Relaxed crystal structures

MoCu3 (P4/mmm), relaxed in r2SCAN:
{"group": "P4/mmm", "cell": {"a": 2.584, "c": 7.499}, "sites": [["Mo", "1a", 0, 0, 0], ["Cu", "1b", 0, 0, 0.5], ["Cu", "2h", 0.5, 0.5, 0.2686]]}

MoCu3 (Fm-3m), relaxed in r2SCAN:
{"group": "Fm-3m", "cell": {"a": 5.859}, "sites": [["Mo", "4a", 0, 0, 0], ["Cu", "4b", 0.5, 0.5, 0.5], ["Cu", "8c", 0.25, 0.25, 0.25]]}

MoCu3 (P3), relaxed in r2SCAN:
{"group": "P3", "cell": {"a": 4.401, "c": 60.062}, "sites": [["Mo", "1a", 0, 0, 0], ["Mo", "1b", "1/3", "2/3", 0.0157], ["Mo", "1c", "2/3", "1/3", 0.0305], ["Mo", "1a", 0, 0, 0.045], ["Mo", "1b", "1/3", "2/3", 0.061], ["Mo", "1c", "2/3", "1/3", 0.0761], ["Mo", "1a", 0, 0, 0.0915], ["Mo", "1b", "1/3", "2/3", 0.1067], ["Mo", "1c", "2/3", "1/3", 0.1224], ["Mo", "1a", 0, 0, 0.1374], ["Mo", "1b", "1/3", "2/3", 0.153], ["Mo", "1c", "2/3", "1/3", 0.168], ["Mo", "1a", 0, 0, 0.1836], ["Mo", "1b", "1/3", "2/3", 0.1988], ["Mo", "1c", "2/3", "1/3", 0.2142], ["Mo", "1a", 0, 0, 0.2295], ["Mo", "1b", "1/3", "2/3", 0.2457], ["Mo", "1c", "2/3", "1/3", 0.2589], ["Mo", "1a", 0, 0, 0.2772], ["Mo", "1b", "1/3", "2/3", 0.2901], ["Cu", "1c", "2/3", "1/3", 0.2999], ["Cu", "3d", 0.3189, -0.0124, 0.3301], ["Cu", "3d", 0.6668, 0.0009, 0.3645], ["Cu", "1a", 0, 0, 0.3986], ["Cu", "1b", "1/3", "2/3", 0.3988], ["Cu", "1c", "2/3", "1/3", 0.3987], ["Cu", "3d", 0.333, 0.0005, 0.4329], ["Cu", "3d", 0.6662, -0.0004, 0.4672], ["Cu", "1a", 0, 0, 0.5014], ["Cu", "1b", "1/3", "2/3", 0.5015], ["Cu", "1c", "2/3", "1/3", 0.5014], ["Cu", "3d", 0.3332, 0.0003, 0.5357], ["Cu", "3d", 0.6664, -0.0002, 0.5699], ["Cu", "1a", 0, 0, 0.6042], ["Cu", "1b", "1/3", "2/3", 0.6042], ["Cu", "1c", "2/3", "1/3", 0.6042], ["Cu", "3d", 0.3333, 0.0002, 0.6384], ["Cu", "3d", 0.6665, -0.0001, 0.6727], ["Cu", "1a", 0, 0, 0.7069], ["Cu", "1b", "1/3", "2/3", 0.707], ["Cu", "1c", "2/3", "1/3", 0.7069], ["Cu", "3d", 0.3334, 0.0002, 0.7412], ["Cu", "3d", 0.6666, -0.0001, 0.7754], ["Cu", "1a", 0, 0, 0.8097], ["Cu", "1b", "1/3", "2/3", 0.8097], ["Cu", "1c", "2/3", "1/3", 0.8097], ["Cu", "3d", 0.3335, 0.0006, 0.8439], ["Cu", "3d", 0.6657, -0.0015, 0.8782], ["Cu", "1a", 0, 0, 0.9122], ["Cu", "1b", "1/3", "2/3", 0.9131], ["Cu", "1c", "2/3", "1/3", 0.912], ["Cu", "3d", 0.3337, 0.019, 0.9466], ["Cu", "1b", "1/3", "2/3", 0.976], ["Cu", "1c", "2/3", "1/3", 0.9844]]}

MoCu3 (P-1), relaxed in r2SCAN:
{"group": "P-1", "cell": {"a": 2.628, "b": 4.375, "c": 87.845, "alpha": 89.36, "beta": 89.95, "gamma": 89.98}, "sites": [["Mo", "2i", 0.1645, 0.2483, 0.0075], ["Mo", "2i", 0.4913, 0.7449, 0.0225], ["Mo", "2i", 0.8208, 0.2415, 0.0376], ["Mo", "2i", 0.1477, 0.7382, 0.0526], ["Mo", "2i", 0.4776, 0.2348, 0.0678], ["Mo", "2i", 0.8024, 0.7316, 0.0826], ["Mo", "2i", 0.1358, 0.2282, 0.0978], ["Mo", "2i", 0.455, 0.7249, 0.1127], ["Mo", "2i", 0.7978, 0.2216, 0.1277], ["Mo", "2i", 0.0751, 0.7179, 0.143], ["Cu", "2i", 0.4873, 0.2148, 0.1549], ["Cu", "2i", 0.0017, 0.1986, 0.1776], ["Cu", "2i", 0.5328, 0.7051, 0.1717], ["Cu", "2i", 0.0139, 0.5896, 0.1976], ["Cu", "2i", 0.5068, 0.0757, 0.1999], ["Cu", "2i", 0.0081, -0.0776, 0.2224], ["Cu", "2i", 0.5094, 0.4296, 0.2217], ["Cu", "2i", 0.0079, 0.2672, 0.2451], ["Cu", "2i", 0.5081, 0.7645, 0.2453], ["Cu", "2i", 0.0075, 0.6053, 0.2684], ["Cu", "2i", 0.5071, 0.106, 0.2683], ["Cu", "2i", 0.0065, -0.0546, 0.2915], ["Cu", "2i", 0.5067, 0.4448, 0.2915], ["Cu", "2i", 0.0058, 0.2844, 0.3147], ["Cu", "2i", 0.5059, 0.7844, 0.3147], ["Cu", "2i", 0.0052, 0.6238, 0.3379], ["Cu", "2i", 0.505, 0.1236, 0.3379], ["Cu", "2i", 0.0043, -0.0368, 0.361], ["Cu", "2i", 0.5045, 0.4631, 0.361], ["Cu", "2i", 0.0037, 0.3027, 0.3842], ["Cu", "2i", 0.5036, 0.8026, 0.3842], ["Cu", "2i", 0.0029, 0.6421, 0.4074], ["Cu", "2i", 0.5029, 0.1421, 0.4074], ["Cu", "2i", 0.0022, -0.0183, 0.4305], ["Cu", "2i", 0.5022, 0.4816, 0.4305], ["Cu", "2i", 0.0015, 0.321, 0.4537], ["Cu", "2i", 0.5015, 0.821, 0.4537], ["Cu", "2i", 0.0007, 0.6606, 0.4768], ["Cu", "2i", 0.5008, 0.1606, 0.4768], ["Cu", "1b", 0, 0, 0.5], ["Cu", "1h", 0.5, 0.5, 0.5]]}

MoCu3 (P-1), relaxed in r2SCAN:
{"group": "P-1", "cell": {"a": 2.645, "b": 5.406, "c": 73.09, "alpha": 91.83, "beta": 90.32, "gamma": 74.27}, "sites": [["Mo", "2i", 0.2482, 0.1318, 0.0155], ["Mo", "2i", 0.2488, 0.632, 0.0155], ["Mo", "2i", 0.7459, 0.3958, 0.0464], ["Mo", "2i", 0.7451, 0.8952, 0.0464], ["Mo", "2i", 0.2421, 0.1589, 0.0774], ["Mo", "2i", 0.2427, 0.6595, 0.0775], ["Mo", "2i", 0.7383, 0.4201, 0.1082], ["Mo", "2i", 0.7409, 0.9264, 0.1084], ["Mo", "2i", 0.2137, 0.1972, 0.1401], ["Mo", "2i", 0.256, 0.679, 0.1379], ["Cu", "2i", 0.7795, 0.9164, 0.1653], ["Cu", "2i", 0.5519, 0.4813, 0.1703], ["Cu", "2i", 0.184, 0.1586, 0.1875], ["Cu", "2i", 0.8915, 0.7527, 0.1962], ["Cu", "2i", 0.5621, 0.4062, 0.2098], ["Cu", "2i", 0.2527, 0.0227, 0.2199], ["Cu", "2i", 0.9327, 0.6636, 0.2321], ["Cu", "2i", 0.6185, 0.2888, 0.2431], ["Cu", "2i", 0.3012, 0.9239, 0.2548], ["Cu", "2i", 0.9851, 0.5534, 0.266], ["Cu", "2i", 0.6687, 0.1861, 0.2775], ["Cu", "2i", 0.3524, 0.8169, 0.2889], ["Cu", "2i", 0.0361, 0.449, 0.3003], ["Cu", "2i", 0.7197, 0.08, 0.3117], ["Cu", "2i", 0.4034, 0.7118, 0.3231], ["Cu", "2i", 0.0871, 0.3431, 0.3345], ["Cu", "2i", 0.7707, 0.9748, 0.346], ["Cu", "2i", 0.4545, 0.6062, 0.3574], ["Cu", "2i", 0.1379, 0.2378, 0.3688], ["Cu", "2i", 0.8218, 0.8693, 0.3802], ["Cu", "2i", 0.5053, 0.5008, 0.3916], ["Cu", "2i", 0.1891, 0.1323, 0.403], ["Cu", "2i", 0.8726, 0.7638, 0.4144], ["Cu", "2i", 0.5564, 0.3952, 0.4258], ["Cu", "2i", 0.2399, 0.0268, 0.4372], ["Cu", "2i", 0.9237, 0.6583, 0.4486], ["Cu", "2i", 0.6073, 0.2898, 0.4601], ["Cu", "2i", 0.2909, 0.9212, 0.4715], ["Cu", "2i", 0.9745, 0.5528, 0.4829], ["Cu", "2i", 0.6581, 0.1842, 0.4943]]}

MoCu3 (Pbcm), relaxed in r2SCAN:
{"group": "Pbcm", "cell": {"a": 53.25, "b": 4.44, "c": 4.276}, "sites": [["Mo", "4d", 0.0149, 0.0002, 0.25], ["Mo", "4d", 0.0453, 0.4994, 0.25], ["Mo", "4d", 0.0751, 0.0007, 0.25], ["Mo", "4d", 0.1052, 0.5047, 0.25], ["Mo", "4d", 0.1339, 0.0398, 0.25], ["Cu", "4d", 0.1626, 0.5709, 0.25], ["Cu", "4d", 0.1854, 0.0786, 0.25], ["Cu", "4d", 0.2091, 0.5838, 0.25], ["Cu", "4d", 0.2323, 0.0864, 0.25], ["Cu", "4d", 0.2556, 0.5867, 0.25], ["Cu", "4d", 0.279, 0.0873, 0.25], ["Cu", "4d", 0.3021, 0.5875, 0.25], ["Cu", "4d", 0.3255, 0.0876, 0.25], ["Cu", "4d", 0.3487, 0.5876, 0.25], ["Cu", "4d", 0.372, 0.0877, 0.25], ["Cu", "4d", 0.3952, 0.5876, 0.25], ["Cu", "4d", 0.4186, 0.0876, 0.25], ["Cu", "4d", 0.4418, 0.5877, 0.25], ["Cu", "4d", 0.4651, 0.0877, 0.25], ["Cu", "4d", 0.4883, 0.5876, 0.25]]}

MoCu3 (P-1), relaxed in r2SCAN:
{"group": "P-1", "cell": {"a": 2.626, "b": 4.379, "c": 88.1, "alpha": 87.64, "beta": 89.15, "gamma": 89.98}, "sites": [["Mo", "2i", 0.1613, 0.2438, 0.0075], ["Mo", "2i", 0.4803, 0.7314, 0.0225], ["Mo", "2i", 0.8031, 0.2189, 0.0376], ["Mo", "2i", 0.1235, 0.7066, 0.0525], ["Mo", "2i", 0.4478, 0.1942, 0.0676], ["Mo", "2i", 0.7628, 0.6819, 0.0824], ["Mo", "2i", 0.0886, 0.1693, 0.0978], ["Mo", "2i", 0.4016, 0.6573, 0.1123], ["Mo", "2i", 0.7373, 0.1444, 0.1279], ["Mo", "2i", 0.0636, 0.6334, 0.1412], ["Cu", "2i", 0.2538, 0.1187, 0.1581], ["Cu", "2i", 0.6462, 0.6104, 0.1671], ["Cu", "2i", 0.1491, 0.5711, 0.1898], ["Cu", "2i", 0.6703, 0.0816, 0.1847], ["Cu", "2i", 0.1471, 0.9406, 0.21], ["Cu", "2i", 0.6421, 0.4262, 0.2119], ["Cu", "2i", 0.132, 0.2575, 0.2345], ["Cu", "2i", 0.6334, 0.7643, 0.2338], ["Cu", "2i", 0.1214, 0.5876, 0.2571], ["Cu", "2i", 0.6209, 0.0851, 0.2574], ["Cu", "2i", 0.1096, 0.9112, 0.2804], ["Cu", "2i", 0.6097, 0.4121, 0.2803], ["Cu", "2i", 0.0981, 0.2371, 0.3035], ["Cu", "2i", 0.5981, 0.7367, 0.3035], ["Cu", "2i", 0.0865, 0.5618, 0.3266], ["Cu", "2i", 0.5866, 0.0619, 0.3266], ["Cu", "2i", 0.0751, 0.8869, 0.3497], ["Cu", "2i", 0.575, 0.3868, 0.3497], ["Cu", "2i", 0.0635, 0.212, 0.3729], ["Cu", "2i", 0.5635, 0.7119, 0.3728], ["Cu", "2i", 0.052, 0.5371, 0.396], ["Cu", "2i", 0.552, 0.0371, 0.396], ["Cu", "2i", 0.0404, 0.8622, 0.4191], ["Cu", "2i", 0.5404, 0.3621, 0.4191], ["Cu", "2i", 0.0289, 0.1873, 0.4422], ["Cu", "2i", 0.5289, 0.6872, 0.4422], ["Cu", "2i", 0.0173, 0.5124, 0.4653], ["Cu", "2i", 0.5174, 0.0123, 0.4653], ["Cu", "2i", 0.0058, 0.8374, 0.4884], ["Cu", "2i", 0.5058, 0.3374, 0.4884]]}

MoCu3 (P-1), relaxed in r2SCAN:
{"group": "P-1", "cell": {"a": 4.393, "b": 4.394, "c": 60.552, "alpha": 90.74, "beta": 88.61, "gamma": 119.98}, "sites": [["Mo", "2i", 0.1642, 0.3335, 0.0077], ["Mo", "2i", 0.4926, 0.0003, 0.0227], ["Mo", "2i", 0.8208, 0.6671, 0.0381], ["Mo", "2i", 0.1491, 0.3339, 0.0534], ["Mo", "2i", 0.4775, 0.0008, 0.0684], ["Mo", "2i", 0.8057, 0.6676, 0.0838], ["Mo", "2i", 0.1341, 0.3344, 0.0992], ["Mo", "2i", 0.4624, 0.0012, 0.1145], ["Mo", "2i", 0.7907, 0.6681, 0.1299], ["Mo", "2i", 0.1204, 0.3348, 0.141], ["Cu", "2i", 0.4473, 0.001, 0.1612], ["Cu", "2i", 0.7769, 0.6667, 0.174], ["Cu", "2i", 0.1084, 0.333, 0.1807], ["Cu", "2i", 0.098, -0.0117, 0.2108], ["Cu", "2i", 0.4418, 0.677, 0.2108], ["Cu", "2i", 0.753, 0.3321, 0.2108], ["Cu", "2i", 0.7537, 0.0004, 0.2447], ["Cu", "2i", 0.0864, 0.6651, 0.2447], ["Cu", "2i", 0.4184, 0.3322, 0.2447], ["Cu", "2i", 0.408, -0.0007, 0.2787], ["Cu", "2i", 0.0746, 0.3326, 0.2788], ["Cu", "2i", 0.7413, 0.666, 0.2788], ["Cu", "2i", 0.0635, -0.0006, 0.3128], ["Cu", "2i", 0.3964, 0.6664, 0.3128], ["Cu", "2i", 0.7294, 0.3324, 0.3128], ["Cu", "2i", 0.7186, -0.0006, 0.3468], ["Cu", "2i", 0.0513, 0.6659, 0.3468], ["Cu", "2i", 0.385, 0.3332, 0.3468], ["Cu", "2i", 0.3735, -0.0005, 0.3808], ["Cu", "2i", 0.0401, 0.3329, 0.3808], ["Cu", "2i", 0.7068, 0.6663, 0.3809], ["Cu", "2i", 0.0289, -0.0002, 0.4148], ["Cu", "2i", 0.3618, 0.6664, 0.4148], ["Cu", "2i", 0.695, 0.3327, 0.4148], ["Cu", "2i", 0.6838, -0.0003, 0.4488], ["Cu", "2i", 0.0169, 0.6663, 0.4488], ["Cu", "2i", 0.3505, 0.3333, 0.4488], ["Cu", "2i", 0.3391, -0.0002, 0.4829], ["Cu", "2i", 0.0054, 0.3331, 0.4829], ["Cu", "2i", 0.6723, 0.6667, 0.4829]]}

MoCu3 (P-1), relaxed in r2SCAN:
{"group": "P-1", "cell": {"a": 2.629, "b": 7.708, "c": 44.786, "alpha": 89.97, "beta": 91.41, "gamma": 90.39}, "sites": [["Mo", "2i", 0.0107, 0.2498, 0.0252], ["Mo", "2i", 0.3452, 0.5834, 0.0254], ["Mo", "2i", 0.6767, 0.9164, 0.0253], ["Mo", "2i", 0.0354, 0.7497, 0.0763], ["Mo", "2i", 0.3582, 0.0814, 0.0758], ["Mo", "2i", 0.7044, 0.4173, 0.0757], ["Mo", "2i", 0.04, 0.2494, 0.1244], ["Mo", "2i", 0.4279, 0.5811, 0.1267], ["Mo", "2i", 0.6984, 0.9175, 0.1269], ["Cu", "2i", 0.2003, 0.0817, 0.1736], ["Cu", "2i", 0.0424, 0.4193, 0.1744], ["Cu", "2i", 0.0999, 0.7506, 0.1732], ["Cu", "2i", 0.6301, 0.2498, 0.213], ["Cu", "2i", 0.6046, 0.5863, 0.2127], ["Cu", "2i", 0.6514, 0.9159, 0.2126], ["Cu", "2i", 0.1509, 0.083, 0.251], ["Cu", "2i", 0.1388, 0.4178, 0.2509], ["Cu", "2i", 0.1446, 0.7509, 0.2512], ["Cu", "2i", 0.661, 0.2506, 0.2892], ["Cu", "2i", 0.6592, 0.5836, 0.2893], ["Cu", "2i", 0.6626, 0.9172, 0.2894], ["Cu", "2i", 0.1779, 0.084, 0.3277], ["Cu", "2i", 0.1765, 0.4169, 0.3277], ["Cu", "2i", 0.1771, 0.7503, 0.3277], ["Cu", "2i", 0.6934, 0.2504, 0.366], ["Cu", "2i", 0.6931, 0.5836, 0.3659], ["Cu", "2i", 0.6936, 0.917, 0.3659], ["Cu", "2i", 0.2096, 0.0835, 0.4042], ["Cu", "2i", 0.2094, 0.4169, 0.4042], ["Cu", "2i", 0.2096, 0.7502, 0.4042], ["Cu", "2i", 0.7257, 0.2501, 0.4425], ["Cu", "2i", 0.7257, 0.5835, 0.4425], ["Cu", "2i", 0.7258, 0.9168, 0.4425], ["Cu", "2i", 0.2419, 0.0834, 0.4808], ["Cu", "2i", 0.2419, 0.4167, 0.4808], ["Cu", "2i", 0.2419, 0.75, 0.4809]]}

MoCu3 (P-1), no spin, relaxed in r2SCAN:
{"group": "P-1", "cell": {"a": 2.625, "b": 4.353, "c": 44.262, "alpha": 89.32, "beta": 90.86, "gamma": 89.96}, "sites": [["Mo", "2i", 0.165, 0.2483, 0.0147], ["Mo", "2i", 0.5062, 0.7448, 0.0451], ["Mo", "2i", 0.8317, 0.2413, 0.0747], ["Mo", "2i", 0.1799, 0.7378, 0.1047], ["Mo", "2i", 0.4659, 0.2338, 0.1351], ["Cu", "2i", 0.8887, 0.7306, 0.1591], ["Cu", "2i", 0.4152, 0.7169, 0.2043], ["Cu", "2i", 0.9415, 0.2227, 0.192], ["Cu", "2i", 0.4375, 0.1233, 0.2435], ["Cu", "2i", 0.9322, 0.6107, 0.2488], ["Cu", "2i", 0.4457, 0.4606, 0.2934], ["Cu", "2i", 0.9464, 0.9686, 0.2917], ["Cu", "2i", 0.4578, 0.8078, 0.3384], ["Cu", "2i", 0.9582, 0.3048, 0.339], ["Cu", "2i", 0.4701, 0.1471, 0.3849], ["Cu", "2i", 0.9698, 0.6481, 0.3846], ["Cu", "2i", 0.482, 0.489, 0.4308], ["Cu", "2i", 0.982, 0.9885, 0.4309], ["Cu", "2i", 0.4939, 0.8295, 0.477], ["Cu", "2i", 0.9941, 0.3297, 0.4769]]}

MoCu3 (P-1), relaxed in r2SCAN:
{"group": "P-1", "cell": {"a": 2.625, "b": 4.366, "c": 52.963, "alpha": 88.1, "beta": 89.75, "gamma": 89.97}, "sites": [["Mo", "2i", 0.0055, 0.235, 0.0373], ["Mo", "2i", 0.0029, 0.705, 0.1122], ["Mo", "2i", 0.2792, 0.8048, 0.8624], ["Mo", "2i", 0.3308, 0.2751, 0.9374], ["Mo", "2i", 0.3326, 0.7449, 0.0127], ["Mo", "2i", 0.3481, 0.215, 0.0873], ["Cu", "2i", 0.2138, 0.3167, 0.8048], ["Cu", "2i", 0.2279, 0.0845, 0.7304], ["Cu", "2i", 0.229, 0.7286, 0.7716], ["Cu", "2i", 0.232, 0.4497, 0.6927], ["Cu", "2i", 0.2358, 0.8089, 0.6539], ["Cu", "2i", 0.2391, 0.1697, 0.6155], ["Cu", "2i", 0.2428, 0.5297, 0.577], ["Cu", "2i", 0.2465, 0.8898, 0.5385], ["Cu", "2i", 0.2499, 0.2501, 0.5], ["Cu", "2i", 0.2537, 0.6104, 0.4615], ["Cu", "2i", 0.2579, 0.1822, 0.1853], ["Cu", "2i", 0.2572, 0.9704, 0.423], ["Cu", "2i", 0.2607, 0.3308, 0.3845], ["Cu", "2i", 0.2645, 0.6905, 0.3459], ["Cu", "2i", 0.2679, 0.0529, 0.3077], ["Cu", "2i", 0.2708, 0.4089, 0.2684], ["Cu", "2i", 0.2774, 0.7829, 0.2322], ["Cu", "2i", 0.3042, 0.6876, 0.1575]]}
